Relaxed surfaces of Ba4Hf3O10 (I4/mmm)

Miller indices refer to the conventional cell with roughly a = 4.2 Å, c = 30.0 Å. A slab's termination, or an adsorbate's site, needn't be the most stable one. Unless it was free, the lattice is the bulk crystal's, which may come from another functional.

A (312) slab (32 Ba, 24 Hf and 80 O atoms), relaxed in r2SCAN with the first 54 atoms held:
136
Lattice="13.2034 0 0 2.6407 15.1396 0 0 0 27.2732" pbc="T T F"
Ba 11.883 6.352 11.603
O 5.281 6.486 11.591
Hf 5.281 4.418 11.772
O 3.301 11.148 11.846
O 9.903 11.148 11.846
O 5.281 2.312 11.957
Ba 11.883 2.296 11.958
Hf 5.281 0.23 12.139
O 7.922 13.289 12.321
Ba 14.524 13.304 12.32
O 3.301 4.452 12.432
O 9.903 4.452 12.432
Hf 7.922 11.182 12.506
O 7.922 9.114 12.687
Ba 14.524 9.248 12.675
O 3.301 0.288 12.797
O 9.903 0.288 12.797
Ba 7.922 6.467 12.918
O 1.32 6.602 12.907
Hf 1.32 4.533 13.088
O 5.942 11.263 13.161
O 12.543 11.263 13.161
O 1.32 2.427 13.272
Ba 7.922 2.411 13.273
Hf 1.32 0.345 13.454
O 3.961 13.404 13.637
Ba 10.563 13.419 13.635
O 5.942 4.567 13.747
O 12.543 4.567 13.747
Hf 3.961 11.297 13.821
O 3.961 9.229 14.002
Ba 10.563 9.363 13.99
O 5.942 0.403 14.112
O 12.543 0.403 14.112
Ba 3.961 6.582 14.234
O 10.563 6.717 14.222
Hf 10.563 4.649 14.403
O 8.582 11.378 14.477
O 15.184 11.378 14.477
Ba 3.961 2.527 14.589
O 10.563 2.542 14.587
Hf 10.563 0.461 14.77
Ba 6.602 13.534 14.951
O 13.203 13.519 14.952
O 1.981 4.682 15.063
O 8.582 4.682 15.063
Hf 13.203 11.412 15.136
O 13.203 9.344 15.317
Ba 6.602 9.478 15.306
O 1.981 0.518 15.427
O 8.582 0.518 15.427
Ba 13.203 6.698 15.549
O 6.602 6.832 15.537
Hf 6.602 4.764 15.718
O 14.666 10.791 8.045
Ba 13.129 12.749 8.492
O 1.962 4.155 8.781
Ba 13.251 8.858 8.817
O 10.916 14.951 8.983
O 13.354 1.957 9.128
Hf 13.302 4.197 9.249
O 11.233 10.895 9.227
Ba 6.496 6.066 9.307
O 13.234 6.213 9.276
O 4.558 10.837 9.402
O 2.715 13.265 9.366
Ba 6.524 1.888 9.481
Hf 13.035 0.071 9.676
Hf 2.628 10.884 9.659
O 4.888 4.279 9.769
Ba 9.249 13.101 9.826
O 11.214 4.143 9.858
O 11.18 0.008 10.149
O 4.763 0.103 10.133
O 8.965 6.276 10.144
O 2.365 8.897 10.137
Ba 9.312 9.189 10.138
Ba 2.62 6.204 10.196
Ba 2.774 2.316 10.48
O 9.072 2.246 10.572
Hf 9.361 4.279 10.559
O 7.436 10.987 10.557
O 13.862 11.241 10.632
Hf 9.15 0.134 10.725
Ba 5.341 12.923 10.791
O 7.288 4.324 11.032
O 11.812 13.192 11.024
O 13.769 4.18 11.173
Hf 11.902 11.094 11.167
Ba 5.202 9.297 11.297
O 0.654 0.182 11.432
O 11.826 8.992 11.358
O 7.277 0.202 11.577
O 6.564 2.655 15.848
O 4.6 11.579 15.794
Ba 13.311 2.665 15.887
O 11.269 11.479 16.035
Hf 6.539 0.548 16.163
O 4.613 4.745 16.24
Ba 2.631 13.698 16.22
Hf 9.157 11.517 16.346
O 9.329 13.57 16.302
O 11.221 4.793 16.407
Ba 2.745 9.491 16.568
O 9.406 9.493 16.628
O 11.323 0.728 16.707
O 2.813 6.932 16.694
O 4.553 0.664 16.762
Ba 9.159 6.808 16.895
O 7.259 11.583 17.089
O 14.072 11.573 17.063
O 2.729 2.724 17.238
Hf 2.733 4.899 17.167
Hf 2.546 0.632 17.303
Ba 9.055 2.683 17.361
O 5.207 13.715 17.523
O 13.861 5.049 17.587
O 5.23 9.572 17.58
Hf 5.255 11.6 17.646
O 7.226 4.936 17.676
Ba 11.662 14.131 17.888
O 0.657 0.812 17.994
O 7.235 0.94 17.959
Ba 11.972 9.555 17.987
Ba 5.264 6.913 18.113
Hf 12.053 4.938 18.189
Ba 5.31 2.942 18.354
O 11.375 6.783 18.397
Hf 11.812 0.909 18.608
O 3.373 11.513 18.561
O 11.786 3.03 18.683
O 3.767 5.046 18.814
Hf 14.659 11.987 18.884
O 14.441 13.942 18.864
O 9.967 0.922 19.13
O 13.32 10.863 19.655
